Relaxed crystal structures

La2P3N7 (P-421m), relaxed in r2SCAN:
{"group": "P-42_1m", "cell": {"a": 7.519, "c": 5.31}, "sites": [["La", "4e", 0.3361, 0.1639, 0.5071], ["P", "2a", 0, 0, 0], ["P", "4e", 0.1408, 0.3592, 0.9716], ["N", "2c", 0.5, 0, 0.156], ["N", "4e", 0.1428, 0.3572, 0.2678], ["N", "8f", 0.0803, 0.1662, 0.8268]]}

LaIr4Ge3P9 (R3), relaxed in r2SCAN:
{"group": "R3", "cell": {"a": 11.638, "c": 7.118}, "sites": [["La", "3a", 0, 0, -0.0015], ["Ir", "3a", 0, 0, 0.5188], ["Ir", "9b", 0.3382, 0.1747, 0.1637], ["Ge", "9b", 0.1685, 0.9783, 0.3375], ["P", "9b", 0.8359, 0.0272, 0.6655], ["P", "9b", 0.0701, 0.784, 0.1369], ["P", "9b", 0.9324, 0.2125, 0.8623]]}

YbIr4Ge2P10 (C2/m), relaxed in r2SCAN:
{"group": "I2/m", "cell": {"a": 8.119, "b": 8.292, "c": 8.079, "beta": 90.14}, "sites": [["Yb", "2a", 0, 0, 0], ["Ir", "4e", 0.25, 0.25, 0.25], ["Ir", "4f", 0.25, 0.25, 0.75], ["Ge", "4i", 0.1407, 0, 0.3615], ["P", "4i", 0.8525, 0, 0.345], ["P", "8j", 0.0019, 0.3544, 0.1413], ["P", "8j", 0.3542, 0.1418, 0.0019]]}

PbP2N4 (Ama2), relaxed in r2SCAN:
{"group": "Ama2", "cell": {"a": 8.189, "b": 8.767, "c": 4.86}, "sites": [["Pb", "4b", 0.25, -0.0114, 0.02], ["P", "8c", 0.0584, 0.3308, 1.0016], ["N", "4b", 0.25, 0.3212, 0.9104], ["N", "4a", 0, 0, 0.4081], ["N", "8c", 0.0411, 0.2998, 0.3297]]}

PbP2N4 (Ama2), relaxed in r2SCAN:
{"group": "Ama2", "cell": {"a": 8.196, "b": 8.501, "c": 4.998}, "sites": [["Pb", "4b", 0.25, 0.0054, 0.03], ["P", "8c", 0.0584, 0.3344, 0.0392], ["N", "4b", 0.25, 0.3356, 0.1346], ["N", "4a", 0, 0, 0.4112], ["N", "8c", 0.9534, 0.3039, 0.3134]]}

PbP2N4 (P63), relaxed in r2SCAN:
{"group": "P6_3", "cell": {"a": 8.604, "c": 8.197}, "sites": [["Pb", "2a", 0, 0, 0.265], ["Pb", "2b", "1/3", "2/3", 0.2432], ["Pb", "2b", "1/3", "2/3", 0.7396], ["P", "6c", 0.336, 0.0106, 0.0614], ["P", "6c", 0.3362, 0.0106, 0.4433], ["N", "6c", 0.3545, 0.0698, 0.2523], ["N", "6c", 0.5401, 0.073, -0.0004], ["N", "6c", 0.2612, 0.1233, 0.9619], ["N", "6c", 0.1962, 0.796, 0.0464]]}

Rb3P6N11 (P4bm), relaxed in PBEsol:
{"group": "P4bm", "cell": {"a": 10.092, "c": 4.766}, "sites": [["Rb", "2a", 0, 0, 0], ["Rb", "4c", 0.6832, 0.1832, 0.0119], ["P", "8d", 0.2049, 0.0736, 0.4849], ["P", "4c", 0.1117, 0.6117, 0.014], ["N", "8d", 0.2521, 0.0671, 0.162], ["N", "8d", 0.0813, 0.1717, 0.561], ["N", "4c", 0.1527, 0.6527, 0.6681], ["N", "2b", 0.5, 0, 0.0028]]}

Sb2P3N7 (C2/c), relaxed in r2SCAN:
{"group": "C2/c", "cell": {"a": 7.872, "b": 9.764, "c": 7.943, "beta": 111.34}, "sites": [["Sb", "8f", 0.2046, 0.0196, 0.4766], ["P", "4e", 0, 0.738, 0.25], ["P", "8f", 0.1062, 0.2751, 0.1283], ["N", "4e", 0, 0.3352, 0.25], ["N", "8f", 0.0358, 0.354, 0.9292], ["N", "8f", 0.0919, 0.1098, 0.1155], ["N", "8f", 0.1786, 0.1604, 0.7825]]}

Rb3P6N11 (P4132), relaxed in PBEsol:
{"group": "P4_132", "cell": {"a": 10.528}, "sites": [["Rb", "4b", 0.875, 0.875, 0.875], ["Rb", "8c", 0.2584, 0.2584, 0.2584], ["P", "24e", 0.9515, 0.0394, 0.1789], ["N", "8c", 0.0496, 0.0496, 0.0496], ["N", "12d", 0.125, 0.8069, 0.0569], ["N", "24e", 0.9888, 0.1517, 0.2773]]}

LaP3N6 (Pbca), relaxed in r2SCAN:
{"group": "Pbca", "cell": {"a": 9.832, "b": 10.525, "c": 10.283}, "sites": [["La", "8c", 0.1393, 0.1572, 0.143], ["P", "8c", 0.089, 0.6431, 0.6599], ["P", "8c", 0.1715, 0.7157, 0.3925], ["P", "8c", 0.1889, 0.0478, 0.8173], ["N", "8c", 0.0235, 0.0311, 0.8176], ["N", "8c", 0.0709, 0.7009, 0.5144], ["N", "8c", 0.0741, 0.7439, 0.2663], ["N", "8c", 0.2202, 0.1695, 0.9112], ["N", "8c", 0.2418, 0.5795, 0.6737], ["N", "8c", 0.2433, 0.0867, 0.3598]]}

ThOs4As9P3 (R3), relaxed in r2SCAN:
{"group": "R3", "cell": {"a": 11.935, "c": 7.337}, "sites": [["Th", "3a", 0, 0, 0.0233], ["Os", "3a", 0, 0, 0.4821], ["Os", "9b", 0.3281, 0.1618, 0.1683], ["P", "9b", 0.1654, 0.9851, 0.3282], ["As", "9b", 0.835, 0.0156, 0.6686], ["As", "9b", 0.0698, 0.7879, 0.1369], ["As", "9b", 0.9318, 0.217, 0.8621]]}

ThOs4As10P2 (C2/m), relaxed in PBEsol:
{"group": "I2/m", "cell": {"a": 8.478, "b": 8.37, "c": 8.485, "beta": 89.9}, "sites": [["Th", "2a", 0, 0, 0], ["Os", "4e", 0.25, 0.25, 0.25], ["Os", "4f", 0.25, 0.25, 0.75], ["P", "4i", 0.1506, 0, 0.3412], ["As", "4i", 0.8581, 0, 0.3548], ["As", "8j", -0.0003, 0.3474, 0.1493], ["As", "8j", 0.3479, 0.1502, -0.0002]]}

ThRu4As10P2 (C2/m), relaxed in PBEsol:
{"group": "I2/m", "cell": {"a": 8.44, "b": 8.336, "c": 8.444, "beta": 89.93}, "sites": [["Th", "2a", 0, 0, 0], ["Ru", "4e", 0.25, 0.25, 0.25], ["Ru", "4f", 0.25, 0.25, 0.75], ["P", "4i", 0.151, 0, 0.3422], ["As", "4i", 0.857, 0, 0.3554], ["As", "8j", -0.0003, 0.3473, 0.1504], ["As", "8j", 0.3479, 0.1513, -0.0001]]}

ThRu2Os2As10P2 (C2/m), relaxed in PBEsol:
{"group": "I2/m", "cell": {"a": 8.46, "b": 8.348, "c": 8.467, "beta": 90.01}, "sites": [["Th", "2a", 0, 0, 0], ["Os", "4e", 0.25, 0.25, 0.25], ["Ru", "4f", 0.25, 0.25, 0.75], ["P", "4i", 0.1507, 0, 0.342], ["As", "4i", 0.8575, 0, 0.3547], ["As", "8j", -0.0014, 0.3473, 0.1498], ["As", "8j", 0.348, 0.1508, -0.0011]]}

ThRu4As10P2 (C2/m), relaxed in r2SCAN:
{"group": "I2/m", "cell": {"a": 8.487, "b": 8.395, "c": 8.494, "beta": 89.9}, "sites": [["Th", "2a", 0, 0, 0], ["Ru", "4e", 0.25, 0.25, 0.25], ["Ru", "4f", 0.25, 0.25, 0.75], ["P", "4i", 0.1496, 0, 0.3433], ["As", "4i", 0.8574, 0, 0.3552], ["As", "8j", -0.0002, 0.3479, 0.1496], ["As", "8j", 0.3483, 0.1502, -0.0001]]}

ThRu4As10P2 (Imm2), relaxed in r2SCAN:
{"group": "Imm2", "cell": {"a": 8.487, "b": 8.4, "c": 8.494}, "sites": [["Th", "2a", 0, 0, 0.0138], ["Ru", "8e", 0.2462, 0.2432, 0.2516], ["P", "4c", 0.1442, 0, 0.3476], ["As", "4c", 0.1486, 0, 0.6485], ["As", "4d", 0, 0.3473, 0.1508], ["As", "4d", 0, 0.3486, 0.8517], ["As", "8e", 0.3483, 0.1503, 0.0004]]}

ThRu4As10P2 (Pmmm), relaxed in r2SCAN:
{"group": "Pmmm", "cell": {"a": 8.486, "b": 8.394, "c": 8.495}, "sites": [["Th", "1a", 0, 0, 0], ["Th", "1h", 0.5, 0.5, 0.5], ["Ru", "8A", 0.2467, 0.244, 0.2522], ["P", "4w", 0.1413, 0, 0.3527], ["As", "4x", 0.3496, 0.5, 0.1535], ["As", "4u", 0, 0.3461, 0.15], ["As", "4v", 0.5, 0.1505, 0.3508], ["As", "4y", 0.3478, 0.149, 0], ["As", "4z", 0.1511, 0.3483, 0.5]]}
